Relaxed structures from a DFT study of an adlayer of PF3 on Si-terminated IrSi(011) (axes b < a < c)

They can include metastable forms and reference structures, such as a clean host or a free molecule. Learned potentials proposed many of the starting structures, and made any amorphous part.

A slab (F15Ir48P5Si48), relaxed in rev-vdW-DF2 with the first 48 atoms held:
116
Lattice="13.176 0 0 -5.5698 11.9409 0 0 0 25" pbc="T T F"
Si 6.923 2.416 6
Si -0.296 2.818 6
Si 2.237 5.401 6
Si 8.194 5.803 6
Si -2.449 8.386 6
Si 3.507 8.788 6
Si 6.04 11.371 6
Si -1.179 11.774 6
Ir 0.398 0.6 6.788
Ir 4.62 2.107 6.788
Ir 8.888 3.585 6.788
Ir -0.066 5.092 6.788
Ir 4.201 6.571 6.788
Ir 8.423 8.078 6.788
Ir -0.485 9.556 6.788
Ir 3.737 11.063 6.788
Ir 6.696 0.194 7.05
Ir 10.963 1.672 7.05
Ir 2.009 3.179 7.05
Ir 6.277 4.657 7.05
Ir -2.677 6.164 7.05
Ir 1.59 7.643 7.05
Ir 5.812 9.15 7.05
Ir -3.096 10.628 7.05
Si 2.703 0.961 7.837
Si 8.66 1.364 7.837
Si 11.193 3.947 7.837
Si 3.973 4.349 7.837
Si 6.506 6.932 7.837
Si -0.713 7.334 7.837
Si 1.82 9.917 7.837
Si 7.777 10.319 7.837
Si 12.434 0.724 8.916
Si 5.215 1.126 8.916
Si 7.747 3.709 8.916
Si 0.528 4.111 8.916
Si 3.061 6.694 8.916
Si 9.018 7.096 8.916
Si -1.625 9.68 8.916
Si 4.331 10.082 8.916
Ir 10.131 0.415 9.704
Ir 1.222 1.894 9.704
Ir 5.444 3.401 9.704
Ir 9.712 4.879 9.704
Ir 0.758 6.386 9.704
Ir 5.025 7.864 9.704
Ir -3.929 9.371 9.704
Ir 0.339 10.849 9.704
Ir 7.535 1.515 9.915
Ir -1.385 2.982 9.907
Ir 2.851 4.498 9.915
Ir 7.112 5.962 9.911
Ir -1.841 7.466 9.908
Ir 2.417 8.947 9.905
Ir 6.651 10.45 9.909
Ir -2.265 11.938 9.894
Si 3.524 2.275 10.708
Si 4.84 5.631 10.735
Si 2.645 11.223 10.698
Si 9.474 2.683 10.798
Si -1.157 5.234 10.778
Si 7.352 8.207 10.782
Si 0.09 8.636 10.771
Si -4.602 11.641 10.761
Si 3.898 8.076 11.837
Si 5.328 11.442 11.831
Si 0.067 2.151 11.866
Si 6.191 2.517 11.866
Si 8.579 5.119 11.888
Si 1.421 5.458 11.872
Si -3.212 8.411 11.859
Si -0.783 11.057 11.85
Ir 6.857 0.274 12.522
Ir 10.962 1.884 12.546
Ir 1.567 7.838 12.542
Ir 5.993 9.209 12.534
Ir -3.125 10.812 12.478
Ir 2.151 3.246 12.552
Ir 6.312 4.843 12.62
Ir -2.494 6.226 12.556
Ir 4.212 1.318 12.753
Ir 3.662 5.834 12.773
Ir 3.345 10.27 12.75
Ir 8.337 2.849 13.227
Ir -0.461 4.32 13.21
Ir 8.012 7.279 13.179
Ir -1.031 8.889 13.151
Ir 7.437 11.835 13.176
Si 9.133 0.593 13.321
Si 1.911 1.042 13.366
Si 4.41 3.605 13.371
Si -0.275 6.661 13.427
Si 5.603 7.034 13.41
Si 8.216 9.612 13.351
Si 1.061 10.026 13.39
Si 10.367 4.042 13.461
P -1.637 9.38 15.217
P 7.671 2.585 15.328
P 0.242 3.933 15.261
P 8.24 6.8 15.322
P 6.695 11.831 15.26
F -1.288 10.833 15.727
F 5.612 10.782 15.728
F 0.809 2.561 15.822
F 1.41 4.853 15.788
F -3.111 9.321 15.8
F 7.591 1.127 15.947
F 11.583 1.164 15.902
F 6.276 3.083 15.875
F 7.419 5.624 15.985
F 9.637 6.473 15.983
F 7.781 7.925 16.333
F 8.595 3.205 16.445
F -0.778 4.21 16.436
F -0.94 8.585 16.394
F 7.754 11.572 16.401

A slab (F21Ir48P7Si48), relaxed in rev-vdW-DF2 with the first 48 atoms held:
124
Lattice="13.176 0 0 -5.5698 11.9409 0 0 0 25" pbc="T T F"
Si 6.923 2.416 6
Si -0.296 2.818 6
Si 2.237 5.401 6
Si 8.194 5.803 6
Si -2.449 8.386 6
Si 3.507 8.788 6
Si 6.04 11.371 6
Si -1.179 11.774 6
Ir 0.398 0.6 6.788
Ir 4.62 2.107 6.788
Ir 8.888 3.585 6.788
Ir -0.066 5.092 6.788
Ir 4.201 6.571 6.788
Ir 8.423 8.078 6.788
Ir -0.485 9.556 6.788
Ir 3.737 11.063 6.788
Ir 6.696 0.194 7.05
Ir 10.963 1.672 7.05
Ir 2.009 3.179 7.05
Ir 6.277 4.657 7.05
Ir -2.677 6.164 7.05
Ir 1.59 7.643 7.05
Ir 5.812 9.15 7.05
Ir -3.096 10.628 7.05
Si 2.703 0.961 7.837
Si 8.66 1.364 7.837
Si 11.193 3.947 7.837
Si 3.973 4.349 7.837
Si 6.506 6.932 7.837
Si -0.713 7.334 7.837
Si 1.82 9.917 7.837
Si 7.777 10.319 7.837
Si 12.434 0.724 8.916
Si 5.215 1.126 8.916
Si 7.747 3.709 8.916
Si 0.528 4.111 8.916
Si 3.061 6.694 8.916
Si 9.018 7.096 8.916
Si -1.625 9.68 8.916
Si 4.331 10.082 8.916
Ir 10.131 0.415 9.704
Ir 1.222 1.894 9.704
Ir 5.444 3.401 9.704
Ir 9.712 4.879 9.704
Ir 0.758 6.386 9.704
Ir 5.025 7.864 9.704
Ir -3.929 9.371 9.704
Ir 0.339 10.849 9.704
Ir 3.301 0.002 9.895
Ir 7.541 1.505 9.908
Ir -1.38 2.986 9.903
Ir 2.846 4.493 9.91
Ir 7.101 5.966 9.899
Ir -1.837 7.465 9.904
Ir 2.419 8.95 9.905
Ir 6.65 10.452 9.897
Si 3.513 2.278 10.706
Si 9.473 2.679 10.771
Si -1.128 5.23 10.783
Si 4.781 5.663 10.783
Si 7.351 8.211 10.764
Si 0.105 8.625 10.763
Si 2.687 11.19 10.758
Si -4.614 11.65 10.765
Si 6.204 2.486 11.829
Si 8.55 5.145 11.846
Si -3.199 8.415 11.843
Si -0.8 11.05 11.828
Si 5.298 11.423 11.849
Si 0.08 2.143 11.87
Si 1.46 5.461 11.881
Si 3.869 8.099 11.862
Ir 6.88 0.249 12.478
Ir 10.951 1.883 12.517
Ir 6.284 4.861 12.527
Ir -2.507 6.233 12.523
Ir 1.578 7.836 12.543
Ir 5.992 9.217 12.503
Ir -3.113 10.811 12.469
Ir 2.156 3.267 12.564
Ir 4.211 1.303 12.746
Ir 8.295 2.827 13.235
Ir -0.501 4.298 13.196
Ir 3.653 5.836 13.191
Ir 8.016 7.275 13.205
Ir -1.04 8.859 13.191
Ir 3.329 10.253 13.185
Ir 7.455 11.83 13.168
Si 9.127 0.633 13.329
Si 4.446 3.573 13.319
Si 8.228 9.601 13.318
Si 0.984 10.031 13.343
Si 1.917 1.051 13.373
Si 10.306 4.05 13.37
Si -0.283 6.632 13.414
Si 5.671 7.035 13.379
P -1.661 9.377 15.239
P 7.52 2.558 15.296
P 8.342 6.767 15.323
P 3.439 9.789 15.342
P 7.021 11.732 15.337
P -0.402 3.849 15.356
P 3.234 5.717 15.357
F -1.257 10.815 15.749
F 7.179 1.1 15.813
F 6.191 3.234 15.823
F -3.147 9.389 15.794
F 9.789 6.546 15.921
F 0.494 2.722 16
F 2.737 4.366 16.014
F 7.663 5.501 15.973
F 4.34 8.658 15.974
F 6.516 10.386 15.995
F 11.583 0.767 16.053
F 11.431 3.514 16.129
F 2.239 6.69 16.092
F 2.095 9.433 16.106
F 0.649 0.004 16.299
F 0.036 5.039 16.297
F 4.481 5.923 16.305
F 3.863 10.968 16.299
F 7.833 7.814 16.385
F -1.022 8.552 16.422
F 8.471 2.962 16.481

A slab (F21Ir48P7Si48), relaxed in rev-vdW-DF2 with the first 48 atoms held:
124
Lattice="13.176 0 0 -5.5698 11.9409 0 0 0 25" pbc="T T F"
Si 6.923 2.416 6
Si -0.296 2.818 6
Si 2.237 5.401 6
Si 8.194 5.803 6
Si -2.449 8.386 6
Si 3.507 8.788 6
Si 6.04 11.371 6
Si -1.179 11.774 6
Ir 0.398 0.6 6.788
Ir 4.62 2.107 6.788
Ir 8.888 3.585 6.788
Ir -0.066 5.092 6.788
Ir 4.201 6.571 6.788
Ir 8.423 8.078 6.788
Ir -0.485 9.556 6.788
Ir 3.737 11.063 6.788
Ir 6.696 0.194 7.05
Ir 10.963 1.672 7.05
Ir 2.009 3.179 7.05
Ir 6.277 4.657 7.05
Ir -2.677 6.164 7.05
Ir 1.59 7.643 7.05
Ir 5.812 9.15 7.05
Ir -3.096 10.628 7.05
Si 2.703 0.961 7.837
Si 8.66 1.364 7.837
Si 11.193 3.947 7.837
Si 3.973 4.349 7.837
Si 6.506 6.932 7.837
Si -0.713 7.334 7.837
Si 1.82 9.917 7.837
Si 7.777 10.319 7.837
Si 12.434 0.724 8.916
Si 5.215 1.126 8.916
Si 7.747 3.709 8.916
Si 0.528 4.111 8.916
Si 3.061 6.694 8.916
Si 9.018 7.096 8.916
Si -1.625 9.68 8.916
Si 4.331 10.082 8.916
Ir 10.131 0.415 9.704
Ir 1.222 1.894 9.704
Ir 5.444 3.401 9.704
Ir 9.712 4.879 9.704
Ir 0.758 6.386 9.704
Ir 5.025 7.864 9.704
Ir -3.929 9.371 9.704
Ir 0.339 10.849 9.704
Ir 3.307 0.002 9.902
Ir 7.533 1.508 9.912
Ir -1.389 2.981 9.9
Ir 2.849 4.479 9.904
Ir 7.107 5.964 9.903
Ir -1.84 7.466 9.899
Ir 2.418 8.958 9.896
Ir 6.658 10.46 9.906
Si 2.627 11.235 10.705
Si 3.559 2.244 10.787
Si 9.468 2.679 10.786
Si -1.141 5.226 10.765
Si 4.792 5.638 10.761
Si 7.375 8.203 10.756
Si 0.073 8.666 10.765
Si -4.587 11.634 10.766
Si 0.061 2.16 11.844
Si 1.499 5.431 11.842
Si 3.891 8.065 11.828
Si -3.195 8.432 11.849
Si 5.322 11.438 11.826
Si 6.141 2.475 11.882
Si 8.561 5.109 11.867
Si -0.803 11.105 11.872
Ir 10.972 1.874 12.532
Ir 2.181 3.247 12.525
Ir 6.262 4.853 12.536
Ir -2.495 6.227 12.514
Ir 1.574 7.826 12.469
Ir 6.006 9.201 12.469
Ir -3.111 10.838 12.507
Ir 6.84 0.284 12.575
Ir 3.327 10.258 12.74
Ir 4.185 1.316 13.208
Ir 8.34 2.857 13.183
Ir -0.461 4.293 13.209
Ir 3.652 5.886 13.209
Ir 8.02 7.263 13.197
Ir -1.037 8.847 13.155
Ir 7.409 11.775 13.228
Si 9.132 0.588 13.309
Si -0.259 6.617 13.315
Si 5.68 7.046 13.35
Si 8.245 9.587 13.341
Si 1.817 1.059 13.37
Si 4.401 3.655 13.425
Si 10.37 4.043 13.398
Si 1.032 10.009 13.374
P 3.031 6.515 15.229
P 7.888 2.715 15.344
P 0.014 3.792 15.298
P 8.138 6.782 15.347
P -1.504 8.775 15.318
P 6.589 11.536 15.276
P 4.246 0.894 15.376
F 3.473 7.97 15.659
F 5.942 10.16 15.705
F 1.553 6.598 15.804
F 11.006 0.507 15.857
F -0.296 2.379 15.926
F 1.488 3.902 15.854
F -2.917 9.13 15.93
F 6.492 3.083 15.984
F 7.118 5.757 15.992
F 9.446 6.25 16.041
F -2.358 11.835 16.037
F 5.536 0.397 16.125
F 8.097 1.332 16.086
F -1.275 7.427 16.114
F 3.917 2.126 16.31
F 8.803 3.56 16.315
F 7.835 7.972 16.338
F -0.622 9.678 16.267
F -0.692 4.657 16.411
F 3.675 5.747 16.449
F 7.606 11.664 16.47

A slab (F21Ir48P7Si48), relaxed in rev-vdW-DF2 with the first 48 atoms held:
124
Lattice="13.176 0 0 -5.5698 11.9409 0 0 0 25" pbc="T T F"
Si 6.923 2.416 6
Si -0.296 2.818 6
Si 2.237 5.401 6
Si 8.194 5.803 6
Si -2.449 8.386 6
Si 3.507 8.788 6
Si 6.04 11.371 6
Si -1.179 11.774 6
Ir 0.398 0.6 6.788
Ir 4.62 2.107 6.788
Ir 8.888 3.585 6.788
Ir -0.066 5.092 6.788
Ir 4.201 6.571 6.788
Ir 8.423 8.078 6.788
Ir -0.485 9.556 6.788
Ir 3.737 11.063 6.788
Ir 6.696 0.194 7.05
Ir 10.963 1.672 7.05
Ir 2.009 3.179 7.05
Ir 6.277 4.657 7.05
Ir -2.677 6.164 7.05
Ir 1.59 7.643 7.05
Ir 5.812 9.15 7.05
Ir -3.096 10.628 7.05
Si 2.703 0.961 7.837
Si 8.66 1.364 7.837
Si 11.193 3.947 7.837
Si 3.973 4.349 7.837
Si 6.506 6.932 7.837
Si -0.713 7.334 7.837
Si 1.82 9.917 7.837
Si 7.777 10.319 7.837
Si 12.434 0.724 8.916
Si 5.215 1.126 8.916
Si 7.747 3.709 8.916
Si 0.528 4.111 8.916
Si 3.061 6.694 8.916
Si 9.018 7.096 8.916
Si -1.625 9.68 8.916
Si 4.331 10.082 8.916
Ir 10.131 0.415 9.704
Ir 1.222 1.894 9.704
Ir 5.444 3.401 9.704
Ir 9.712 4.879 9.704
Ir 0.758 6.386 9.704
Ir 5.025 7.864 9.704
Ir -3.929 9.371 9.704
Ir 0.339 10.849 9.704
Ir 3.308 0.004 9.904
Ir 7.533 1.509 9.913
Ir -1.389 2.983 9.905
Ir 2.849 4.479 9.905
Ir 7.108 5.965 9.904
Ir -1.84 7.466 9.901
Ir 2.418 8.958 9.894
Ir 6.658 10.46 9.905
Si 2.626 11.236 10.707
Si 3.558 2.248 10.791
Si 9.468 2.679 10.789
Si -1.142 5.228 10.767
Si 4.792 5.637 10.762
Si 7.376 8.205 10.758
Si 0.073 8.666 10.765
Si -4.586 11.634 10.761
Si 0.062 2.167 11.841
Si 1.508 5.436 11.844
Si 3.894 8.072 11.828
Si 5.31 11.437 11.822
Si 6.135 2.477 11.884
Si 8.564 5.112 11.866
Si -3.196 8.429 11.852
Si -0.8 11.103 11.873
Ir 10.967 1.868 12.54
Ir 2.188 3.262 12.541
Ir 6.264 4.855 12.536
Ir -2.49 6.224 12.524
Ir 1.576 7.827 12.465
Ir 6.013 9.208 12.476
Ir -3.106 10.833 12.507
Ir 6.839 0.286 12.579
Ir 3.323 10.258 12.74
Ir 4.191 1.321 13.21
Ir 8.336 2.859 13.178
Ir -0.463 4.279 13.215
Ir 3.661 5.904 13.225
Ir 8.028 7.267 13.198
Ir -1.036 8.841 13.158
Ir 7.42 11.787 13.19
Si 9.128 0.587 13.319
Si 1.831 1.058 13.34
Si -0.25 6.608 13.32
Si 5.691 7.048 13.332
Si 4.398 3.665 13.439
Si 10.366 4.043 13.399
Si 8.244 9.594 13.351
Si 1.028 10.01 13.376
P 3.107 6.636 15.236
P 7.881 2.733 15.339
P 0.051 3.703 15.274
P -1.491 8.735 15.323
P 6.614 11.665 15.252
P 4.245 0.878 15.375
P 8.106 6.815 15.358
F 3.769 8.021 15.626
F 0.513 2.25 15.723
F 5.643 10.49 15.657
F 1.669 6.982 15.804
F 11.342 0.892 15.905
F 6.476 3.08 15.97
F 1.217 4.451 16.021
F 7.077 5.798 16.002
F -2.899 9.081 15.95
F -2.345 11.793 16.016
F 5.538 0.389 16.125
F 8.116 1.361 16.096
F 9.399 6.306 16.095
F -1.259 7.369 16.096
F 3.89 2.094 16.32
F 8.773 3.608 16.304
F 7.769 8.027 16.314
F -0.603 9.621 16.283
F -1.058 3.898 16.381
F 7.663 11.484 16.414
F 3.632 5.813 16.476

A slab (F21Ir48P7Si48), relaxed in rev-vdW-DF2 with the first 48 atoms held:
124
Lattice="13.176 0 0 -5.5698 11.9409 0 0 0 25" pbc="T T F"
Si 6.923 2.416 6
Si -0.296 2.818 6
Si 2.237 5.401 6
Si 8.194 5.803 6
Si -2.449 8.386 6
Si 3.507 8.788 6
Si 6.04 11.371 6
Si -1.179 11.774 6
Ir 0.398 0.6 6.788
Ir 4.62 2.107 6.788
Ir 8.888 3.585 6.788
Ir -0.066 5.092 6.788
Ir 4.201 6.571 6.788
Ir 8.423 8.078 6.788
Ir -0.485 9.556 6.788
Ir 3.737 11.063 6.788
Ir 6.696 0.194 7.05
Ir 10.963 1.672 7.05
Ir 2.009 3.179 7.05
Ir 6.277 4.657 7.05
Ir -2.677 6.164 7.05
Ir 1.59 7.643 7.05
Ir 5.812 9.15 7.05
Ir -3.096 10.628 7.05
Si 2.703 0.961 7.837
Si 8.66 1.364 7.837
Si 11.193 3.947 7.837
Si 3.973 4.349 7.837
Si 6.506 6.932 7.837
Si -0.713 7.334 7.837
Si 1.82 9.917 7.837
Si 7.777 10.319 7.837
Si 12.434 0.724 8.916
Si 5.215 1.126 8.916
Si 7.747 3.709 8.916
Si 0.528 4.111 8.916
Si 3.061 6.694 8.916
Si 9.018 7.096 8.916
Si -1.625 9.68 8.916
Si 4.331 10.082 8.916
Ir 10.131 0.415 9.704
Ir 1.222 1.894 9.704
Ir 5.444 3.401 9.704
Ir 9.712 4.879 9.704
Ir 0.758 6.386 9.704
Ir 5.025 7.864 9.704
Ir -3.929 9.371 9.704
Ir 0.339 10.849 9.704
Ir 7.538 1.5 9.895
Ir -1.375 2.987 9.913
Ir 2.843 4.485 9.904
Ir 7.107 5.978 9.905
Ir -1.838 7.466 9.904
Ir 2.416 8.952 9.901
Ir 6.653 10.463 9.904
Ir -2.274 11.939 9.906
Si 9.515 2.651 10.706
Si 3.524 2.248 10.762
Si -1.133 5.236 10.789
Si 4.759 5.675 10.758
Si 7.354 8.225 10.761
Si 0.093 8.638 10.767
Si 2.695 11.192 10.766
Si -4.595 11.638 10.793
Si 6.112 2.465 11.827
Si 8.564 5.172 11.822
Si -3.191 8.435 11.841
Si -0.839 11.129 11.843
Si 0.096 2.13 11.885
Si 1.453 5.445 11.868
Si 3.862 8.13 11.853
Si 5.274 11.432 11.873
Ir 6.869 0.26 12.467
Ir 2.196 3.252 12.539
Ir 6.245 4.865 12.475
Ir -2.5 6.253 12.541
Ir 1.566 7.838 12.525
Ir 6.003 9.228 12.507
Ir -3.097 10.824 12.541
Ir 10.988 1.842 12.58
Ir 8.335 2.871 12.74
Ir 4.247 1.337 13.226
Ir -0.489 4.288 13.179
Ir 3.634 5.87 13.198
Ir 7.988 7.228 13.193
Ir -1.052 8.856 13.216
Ir 3.324 10.263 13.158
Ir 7.475 11.82 13.21
Si 4.427 3.66 13.336
Si 10.293 4.044 13.318
Si 8.234 9.569 13.342
Si 0.968 10.03 13.319
Si 9.08 0.686 13.377
Si 1.907 1.058 13.441
Si -0.277 6.629 13.404
Si 5.651 7.049 13.351
P 5.163 1.137 15.229
P -0.412 3.821 15.34
P 8.211 6.437 15.253
P -1.795 9.112 15.27
P 3.422 9.805 15.323
P 3.191 5.75 15.358
P 7.051 11.682 15.375
F 6.181 2.292 15.599
F 7.532 5.072 15.655
F -3.284 8.82 15.738
F 0.476 11.894 15.805
F 9.621 6.138 15.902
F 4.331 8.675 15.948
F 0.497 2.695 15.972
F 2.703 4.388 16.002
F 6.554 10.324 16.017
F -1.712 10.523 15.963
F 11.632 0.706 16.127
F 11.421 3.452 16.096
F 2.183 6.707 16.094
F 2.087 9.436 16.096
F 0.001 5 16.305
F 4.432 5.957 16.314
F 3.85 10.983 16.283
F -4.872 11.875 16.32
F 7.622 7.319 16.418
F -1.072 8.285 16.404
F 4.211 1.314 16.474

A slab (F24Ir48P8Si48), relaxed in rev-vdW-DF2 with the first 48 atoms held:
128
Lattice="13.176 0 0 -5.5698 11.9409 0 0 0 25" pbc="T T F"
Si 6.923 2.416 6
Si -0.296 2.818 6
Si 2.237 5.401 6
Si 8.194 5.803 6
Si -2.449 8.386 6
Si 3.507 8.788 6
Si 6.04 11.371 6
Si -1.179 11.774 6
Ir 0.398 0.6 6.788
Ir 4.62 2.107 6.788
Ir 8.888 3.585 6.788
Ir -0.066 5.092 6.788
Ir 4.201 6.571 6.788
Ir 8.423 8.078 6.788
Ir -0.485 9.556 6.788
Ir 3.737 11.063 6.788
Ir 6.696 0.194 7.05
Ir 10.963 1.672 7.05
Ir 2.009 3.179 7.05
Ir 6.277 4.657 7.05
Ir -2.677 6.164 7.05
Ir 1.59 7.643 7.05
Ir 5.812 9.15 7.05
Ir -3.096 10.628 7.05
Si 2.703 0.961 7.837
Si 8.66 1.364 7.837
Si 11.193 3.947 7.837
Si 3.973 4.349 7.837
Si 6.506 6.932 7.837
Si -0.713 7.334 7.837
Si 1.82 9.917 7.837
Si 7.777 10.319 7.837
Si 12.434 0.724 8.916
Si 5.215 1.126 8.916
Si 7.747 3.709 8.916
Si 0.528 4.111 8.916
Si 3.061 6.694 8.916
Si 9.018 7.096 8.916
Si -1.625 9.68 8.916
Si 4.331 10.082 8.916
Ir 10.131 0.415 9.704
Ir 1.222 1.894 9.704
Ir 5.444 3.401 9.704
Ir 9.712 4.879 9.704
Ir 0.758 6.386 9.704
Ir 5.025 7.864 9.704
Ir -3.929 9.371 9.704
Ir 0.339 10.849 9.704
Ir 7.535 1.497 9.898
Ir -1.387 2.983 9.898
Ir 2.848 4.482 9.896
Ir 7.103 5.968 9.896
Ir -1.838 7.467 9.898
Ir 2.416 8.954 9.898
Ir 6.651 10.452 9.896
Ir -2.27 11.938 9.896
Si 3.557 2.239 10.759
Si 9.457 2.678 10.763
Si -1.13 5.225 10.763
Si 4.771 5.663 10.759
Si 7.36 8.21 10.759
Si 0.085 8.648 10.763
Si 2.674 11.195 10.763
Si -4.602 11.633 10.759
Si 0.05 2.134 11.844
Si 6.158 2.44 11.844
Si 8.539 5.121 11.844
Si 1.473 5.426 11.844
Si 3.853 8.105 11.844
Si -3.215 8.41 11.844
Si -0.834 11.092 11.844
Si 5.276 11.396 11.844
Ir 6.86 0.249 12.491
Ir 10.944 1.845 12.491
Ir 2.175 3.232 12.482
Ir 6.254 4.831 12.482
Ir -2.513 6.22 12.491
Ir 1.571 7.815 12.491
Ir 5.978 9.203 12.482
Ir -3.119 10.801 12.483
Ir 4.176 1.27 13.193
Ir 8.317 2.836 13.191
Ir -0.504 4.258 13.191
Ir 3.63 5.814 13.193
Ir 7.979 7.24 13.192
Ir -1.056 8.806 13.191
Ir 3.299 10.228 13.191
Ir 7.433 11.785 13.192
Si 9.109 0.612 13.33
Si 1.831 1.05 13.334
Si 4.422 3.596 13.334
Si 10.322 4.036 13.33
Si -0.264 6.583 13.33
Si 5.634 7.02 13.334
Si 8.225 9.566 13.334
Si 0.949 10.006 13.33
P 4.281 0.751 15.333
P 7.804 2.706 15.334
P -0.406 3.739 15.335
P 3.116 5.69 15.333
P 8.084 6.722 15.333
P -1.568 8.676 15.335
P 3.397 9.709 15.335
P 6.919 11.661 15.333
F 0.491 2.577 15.919
F 6.372 3.03 15.918
F 2.602 4.326 15.943
F 7.065 5.681 15.943
F 4.296 8.549 15.919
F -3.001 8.999 15.919
F 6.405 10.298 15.943
F -2.308 11.651 15.943
F 5.588 0.198 16.015
F 11.435 0.671 16.015
F 9.39 6.17 16.016
F 2.062 6.64 16.015
F 8.021 1.325 16.079
F 11.426 3.353 16.078
F -1.352 7.295 16.078
F 2.054 9.321 16.078
F 8.65 3.564 16.345
F 0.015 4.868 16.345
F -0.723 9.534 16.345
F 3.817 10.839 16.345
F 3.973 1.909 16.356
F 4.295 5.9 16.356
F 7.775 7.881 16.355
F -5.078 11.871 16.356

A slab (F24Ir48P8Si48), relaxed in rev-vdW-DF2 with the first 48 atoms held:
128
Lattice="13.176 0 0 -5.5698 11.9409 0 0 0 25" pbc="T T F"
Si 6.923 2.416 6
Si -0.296 2.818 6
Si 2.237 5.401 6
Si 8.194 5.803 6
Si -2.449 8.386 6
Si 3.507 8.788 6
Si 6.04 11.371 6
Si -1.179 11.774 6
Ir 0.398 0.6 6.788
Ir 4.62 2.107 6.788
Ir 8.888 3.585 6.788
Ir -0.066 5.092 6.788
Ir 4.201 6.571 6.788
Ir 8.423 8.078 6.788
Ir -0.485 9.556 6.788
Ir 3.737 11.063 6.788
Ir 6.696 0.194 7.05
Ir 10.963 1.672 7.05
Ir 2.009 3.179 7.05
Ir 6.277 4.657 7.05
Ir -2.677 6.164 7.05
Ir 1.59 7.643 7.05
Ir 5.812 9.15 7.05
Ir -3.096 10.628 7.05
Si 2.703 0.961 7.837
Si 8.66 1.364 7.837
Si 11.193 3.947 7.837
Si 3.973 4.349 7.837
Si 6.506 6.932 7.837
Si -0.713 7.334 7.837
Si 1.82 9.917 7.837
Si 7.777 10.319 7.837
Si 12.434 0.724 8.916
Si 5.215 1.126 8.916
Si 7.747 3.709 8.916
Si 0.528 4.111 8.916
Si 3.061 6.694 8.916
Si 9.018 7.096 8.916
Si -1.625 9.68 8.916
Si 4.331 10.082 8.916
Ir 10.131 0.415 9.704
Ir 1.222 1.894 9.704
Ir 5.444 3.401 9.704
Ir 9.712 4.879 9.704
Ir 0.758 6.386 9.704
Ir 5.025 7.864 9.704
Ir -3.929 9.371 9.704
Ir 0.339 10.849 9.704
Ir 7.534 1.496 9.896
Ir -1.386 2.984 9.896
Ir 2.848 4.481 9.896
Ir 7.103 5.969 9.896
Ir -1.839 7.466 9.896
Ir 2.417 8.954 9.896
Ir 6.651 10.451 9.896
Ir -2.27 11.94 9.896
Si 3.557 2.24 10.762
Si 9.456 2.679 10.76
Si -1.13 5.225 10.762
Si 4.77 5.664 10.761
Si 7.36 8.21 10.762
Si 0.083 8.649 10.76
Si 2.674 11.195 10.761
Si -4.603 11.634 10.76
Si 0.052 2.136 11.845
Si 6.161 2.438 11.843
Si 8.542 5.122 11.845
Si 1.475 5.423 11.843
Si 3.855 8.106 11.845
Si -3.212 8.409 11.843
Si -0.831 11.092 11.845
Si 5.278 11.394 11.843
Ir 6.866 0.25 12.489
Ir 10.943 1.841 12.479
Ir 2.179 3.235 12.489
Ir 6.257 4.827 12.48
Ir -2.507 6.22 12.489
Ir 1.57 7.812 12.479
Ir 5.982 9.206 12.489
Ir -3.116 10.797 12.48
Ir 4.178 1.267 13.198
Ir 8.321 2.833 13.192
Ir -0.508 4.252 13.198
Ir 3.634 5.818 13.192
Ir 7.981 7.238 13.199
Ir -1.052 8.803 13.192
Ir 3.295 10.223 13.198
Ir 7.437 11.789 13.192
Si 9.113 0.608 13.333
Si 1.835 1.049 13.334
Si 4.427 3.594 13.334
Si 10.325 4.034 13.333
Si -0.26 6.579 13.333
Si 5.638 7.02 13.334
Si 8.229 9.564 13.334
Si 0.952 10.005 13.333
P 4.296 0.702 15.327
P 7.812 2.699 15.335
P -0.392 3.688 15.327
P 3.125 5.684 15.335
P 8.099 6.673 15.328
P -1.56 8.669 15.335
P 3.411 9.658 15.327
P 6.928 11.654 15.335
F 11.077 0.06 15.932
F 11.74 2.652 15.914
F 6.392 3.045 15.932
F 7.056 5.637 15.914
F 1.705 6.03 15.932
F 2.368 8.622 15.913
F -2.981 9.015 15.932
F -2.317 11.607 15.914
F 5.601 0.093 15.964
F 0.913 3.079 15.965
F 9.404 6.064 15.965
F 4.716 9.049 15.965
F 8 1.313 16.071
F 3.312 4.298 16.07
F -1.373 7.284 16.071
F 7.114 10.269 16.071
F 0.205 0.541 16.343
F 8.696 3.527 16.343
F 4.008 6.511 16.344
F -0.677 9.497 16.343
F 4.039 1.815 16.405
F -0.65 4.801 16.405
F 7.841 7.786 16.405
F 3.153 10.771 16.405
